Relaxed structures: Fm-3m Li2O(111) on C2/c Nb2O5(100)

6 cells of Li2O(111) on 2 of Nb2O5(100), with [1-21] along [001]; the film is strained by +0.5% and −0.8% in the plane and +0.2% along its normal. The learned potential PET-MAD placed the film on the substrate, for up to three pairs of terminations. DFT then relaxed up to 6 Å on each side of the interface, with the rest of the substrate held and the rest of the film rigid, and the same atoms of each slab alone.

The interface (84 Li, 24 Nb and 102 O atoms), relaxed in r2SCAN+rVV10:
210
Lattice="0 5.5447 0 -9.7361 0 0 0 0 50.4" pbc="T T F"
O -5.008 2.349 7.039
O -0.14 2.349 7.039
O -9.595 5.122 7.042
O -4.726 5.122 7.042
Nb -5.954 0.767 7.84
Nb -1.086 0.767 7.84
O -7.405 2.125 7.824
O -2.537 2.125 7.824
Nb -8.659 3.539 7.839
Nb -3.791 3.539 7.839
O -7.199 4.896 7.821
O -2.331 4.896 7.821
O -5.383 0.87 9.631
O -0.515 0.87 9.631
O -9.223 3.641 9.631
O -4.355 3.641 9.631
O -7.583 0.005 10.967
O -2.716 0.005 10.967
O -7.022 2.777 10.967
O -2.154 2.777 10.967
Nb -6.051 1.32 11.368
Nb -1.183 1.32 11.368
Nb -8.552 4.093 11.369
Nb -3.684 4.093 11.369
O -9.384 2.2 12.174
O -4.516 2.2 12.174
O -5.22 4.972 12.174
O -0.352 4.972 12.174
O -6.95 1.142 13.266
O -2.082 1.142 13.266
O -7.654 3.915 13.266
O -2.786 3.915 13.266
Nb -8.477 2.033 14.081
Nb -3.609 2.033 14.081
Nb -6.127 4.805 14.081
Nb -1.259 4.805 14.081
O -9.46 0.571 14.463
O -4.592 0.571 14.463
O -5.144 3.344 14.463
O -0.276 3.344 14.463
O -7.788 2.5 15.803
O -2.92 2.5 15.803
O -6.816 5.272 15.803
O -1.948 5.272 15.803
O -5.144 1.657 17.142
O -0.276 1.657 17.142
O -9.46 4.429 17.142
O -4.592 4.429 17.142
Nb -6.127 0.195 17.525
Nb -1.259 0.195 17.525
Nb -8.477 2.967 17.525
Nb -3.609 2.967 17.525
O -7.654 1.086 18.34
O -2.786 1.086 18.34
O -6.95 3.858 18.34
O -2.082 3.858 18.34
O -5.235 0.048 19.442
O -9.365 2.821 19.442
O -4.529 2.771 19.44
O -0.338 5.541 19.437
Nb -8.547 0.902 20.138
Nb -6.056 3.677 20.142
Nb -3.706 0.949 20.388
Nb -1.165 3.719 20.381
O -2.175 2.243 20.645
O -2.696 5.017 20.646
O -7.017 2.24 20.678
O -7.586 5.011 20.677
O -9.382 1.395 21.82
O -5.216 4.173 21.821
O -4.219 1.36 22.14
O -0.645 4.122 22.131
Nb -8.573 1.572 23.448
O -7.037 0.462 23.496
O -7.556 3.232 23.465
Nb -6.009 4.34 23.46
O -2.122 0.506 23.868
O -2.734 3.279 23.87
Nb -3.674 1.555 24.123
Nb -1.162 4.323 24.127
O -9.356 0.1 24.482
O -0.107 2.684 24.459
O -5.245 2.888 24.495
O -4.748 5.473 24.457
Li -0.886 1.164 25.428
Li -3.947 3.96 25.424
O -3.372 1.595 26.107
O -1.475 4.362 26.099
Li -8.047 0.426 26.183
Li -5.187 0.513 26.188
Li -6.496 3.211 26.209
Li -9.368 3.281 26.182
O -6.525 1.483 27.015
O -0.034 1.601 27.03
O -8.033 4.257 27.013
O -4.804 4.372 27.034
Li -1.747 2.543 27.056
Li -3.119 5.313 27.154
Li -4.802 2.515 27.429
Li -0.001 5.295 27.45
Li -8.083 2.377 27.68
Li -6.484 5.159 27.681
Li -6.428 1.541 28.912
Li -0.087 1.594 28.872
Li -8.128 4.305 28.913
Li -4.757 4.349 28.877
Li -3.204 1.548 29.088
Li -1.609 4.303 29.087
O -8.102 2.471 29.622
O -4.794 2.46 29.556
O -1.656 2.502 29.588
O -6.457 5.242 29.622
O -0.025 5.231 29.554
O -3.165 5.276 29.554
Li -8.102 0.638 30.208
Li -4.871 0.613 30.243
Li -6.459 3.41 30.216
Li -1.568 0.642 30.256
Li -9.686 3.383 30.253
Li -3.251 3.416 30.26
Li -8.089 2.485 31.561
Li -4.844 2.485 31.561
Li -1.599 2.485 31.561
Li -9.712 5.257 31.561
Li -6.467 5.257 31.561
Li -3.221 5.257 31.561
O -8.089 0.636 32.222
O -4.844 0.636 32.222
O -1.599 0.636 32.222
O -9.712 3.409 32.222
O -6.467 3.409 32.222
O -3.221 3.409 32.222
Li -9.712 1.56 32.882
Li -6.467 1.56 32.882
Li -3.221 1.56 32.882
Li -8.089 4.333 32.882
Li -4.844 4.333 32.882
Li -1.599 4.333 32.882
Li -8.089 0.636 34.202
Li -4.844 0.636 34.202
Li -1.599 0.636 34.202
Li -9.712 3.409 34.202
Li -6.467 3.409 34.202
Li -3.221 3.409 34.202
O -9.712 1.56 34.863
O -6.467 1.56 34.863
O -3.221 1.56 34.863
O -8.089 4.333 34.863
O -4.844 4.333 34.863
O -1.599 4.333 34.863
Li -8.089 2.485 35.523
Li -4.844 2.485 35.523
Li -1.599 2.485 35.523
Li -9.712 5.257 35.523
Li -6.467 5.257 35.523
Li -3.221 5.257 35.523
Li -9.712 1.56 36.843
Li -6.467 1.56 36.843
Li -3.221 1.56 36.843
Li -8.089 4.333 36.843
Li -4.844 4.333 36.843
Li -1.599 4.333 36.843
O -8.089 2.485 37.504
O -4.844 2.485 37.504
O -1.599 2.485 37.504
O -9.712 5.257 37.504
O -6.467 5.257 37.504
O -3.221 5.257 37.504
Li -8.089 0.636 38.164
Li -4.844 0.636 38.164
Li -1.599 0.636 38.164
Li -9.712 3.409 38.164
Li -6.467 3.409 38.164
Li -3.221 3.409 38.164
Li -8.088 2.491 39.47
Li -4.843 2.491 39.47
Li -1.597 2.491 39.47
Li -9.711 5.263 39.47
Li -6.465 5.263 39.47
Li -3.22 5.263 39.47
O -8.084 0.642 40.117
O -4.839 0.642 40.117
O -1.594 0.642 40.117
O -9.707 3.414 40.117
O -6.462 3.414 40.117
O -3.216 3.414 40.117
Li -9.711 1.569 40.774
Li -6.466 1.569 40.774
Li -3.221 1.569 40.774
Li -8.089 4.341 40.774
Li -4.843 4.341 40.774
Li -1.598 4.341 40.774
Li -8.085 0.647 42.087
Li -4.84 0.647 42.087
Li -1.595 0.647 42.087
Li -9.708 3.42 42.087
Li -6.463 3.42 42.087
Li -3.217 3.42 42.087
O -9.71 1.573 42.746
O -6.464 1.573 42.746
O -3.219 1.573 42.746
O -8.087 4.346 42.746
O -4.842 4.346 42.746
O -1.596 4.346 42.746
Li -8.088 2.503 43.374
Li -4.842 2.503 43.374
Li -1.597 2.503 43.374
Li -9.71 5.275 43.374
Li -6.465 5.275 43.374
Li -3.22 5.275 43.374

The strained slab of Fm-3m Li2O(111) alone (84 Li and 42 O atoms), relaxed in r2SCAN+rVV10:
126
Lattice="0 5.5447 0 -9.7361 0 0 0 0 30.24" pbc="T T F"
Li -8.098 0.502 6.588
Li -4.852 0.502 6.588
Li -1.607 0.502 6.588
Li -9.72 3.275 6.588
Li -6.475 3.275 6.588
Li -3.229 3.275 6.588
O -9.72 1.43 7.214
O -6.475 1.43 7.214
O -3.23 1.43 7.214
O -8.098 4.203 7.214
O -4.852 4.203 7.214
O -1.607 4.203 7.214
Li -8.098 2.355 7.879
Li -4.853 2.355 7.879
Li -1.607 2.355 7.879
Li -9.721 5.128 7.879
Li -6.475 5.128 7.879
Li -3.23 5.128 7.879
Li -9.721 1.436 9.194
Li -6.476 1.436 9.194
Li -3.23 1.436 9.194
Li -8.098 4.209 9.194
Li -4.853 4.209 9.194
Li -1.607 4.209 9.194
O -8.098 2.361 9.851
O -4.853 2.361 9.851
O -1.608 2.361 9.851
O -9.721 5.134 9.851
O -6.476 5.134 9.851
O -3.23 5.134 9.851
Li -8.099 0.513 10.509
Li -4.853 0.513 10.509
Li -1.608 0.513 10.509
Li -9.721 3.286 10.509
Li -6.476 3.286 10.509
Li -3.231 3.286 10.509
Li -8.099 2.367 11.818
Li -4.854 2.367 11.818
Li -1.608 2.367 11.818
Li -9.722 5.14 11.818
Li -6.476 5.14 11.818
Li -3.231 5.14 11.818
O -8.099 0.519 12.479
O -4.854 0.519 12.479
O -1.608 0.519 12.479
O -9.722 3.291 12.479
O -6.476 3.291 12.479
O -3.231 3.291 12.479
Li -9.722 1.443 13.139
Li -6.476 1.443 13.139
Li -3.231 1.443 13.139
Li -8.099 4.215 13.139
Li -4.854 4.215 13.139
Li -1.608 4.215 13.139
Li -8.099 0.519 14.459
Li -4.854 0.519 14.459
Li -1.608 0.519 14.459
Li -9.722 3.291 14.459
Li -6.476 3.291 14.459
Li -3.231 3.291 14.459
O -9.722 1.443 15.12
O -6.476 1.443 15.12
O -3.231 1.443 15.12
O -8.099 4.215 15.12
O -4.854 4.215 15.12
O -1.608 4.215 15.12
Li -8.099 2.367 15.78
Li -4.854 2.367 15.78
Li -1.608 2.367 15.78
Li -9.722 5.14 15.78
Li -6.476 5.14 15.78
Li -3.231 5.14 15.78
Li -9.722 1.443 17.1
Li -6.476 1.443 17.1
Li -3.231 1.443 17.1
Li -8.099 4.215 17.1
Li -4.854 4.215 17.1
Li -1.608 4.215 17.1
O -8.099 2.367 17.761
O -4.854 2.367 17.761
O -1.608 2.367 17.761
O -9.722 5.14 17.761
O -6.476 5.14 17.761
O -3.231 5.14 17.761
Li -8.099 0.519 18.421
Li -4.854 0.519 18.421
Li -1.608 0.519 18.421
Li -9.722 3.291 18.421
Li -6.476 3.291 18.421
Li -3.231 3.291 18.421
Li -8.098 2.374 19.727
Li -4.852 2.374 19.727
Li -1.607 2.374 19.727
Li -9.72 5.146 19.727
Li -6.475 5.146 19.727
Li -3.23 5.146 19.727
O -8.094 0.525 20.373
O -4.849 0.525 20.373
O -1.603 0.525 20.373
O -9.717 3.297 20.373
O -6.471 3.297 20.373
O -3.226 3.297 20.373
Li -9.721 1.452 21.031
Li -6.476 1.452 21.031
Li -3.23 1.452 21.031
Li -8.098 4.224 21.031
Li -4.853 4.224 21.031
Li -1.608 4.224 21.031
Li -8.095 0.53 22.344
Li -4.849 0.53 22.344
Li -1.604 0.53 22.344
Li -9.717 3.302 22.344
Li -6.472 3.302 22.344
Li -3.227 3.302 22.344
O -9.719 1.456 23.003
O -6.474 1.456 23.003
O -3.229 1.456 23.003
O -8.097 4.228 23.003
O -4.851 4.228 23.003
O -1.606 4.228 23.003
Li -8.097 2.385 23.631
Li -4.852 2.385 23.631
Li -1.607 2.385 23.631
Li -9.72 5.158 23.631
Li -6.474 5.158 23.631
Li -3.229 5.158 23.631
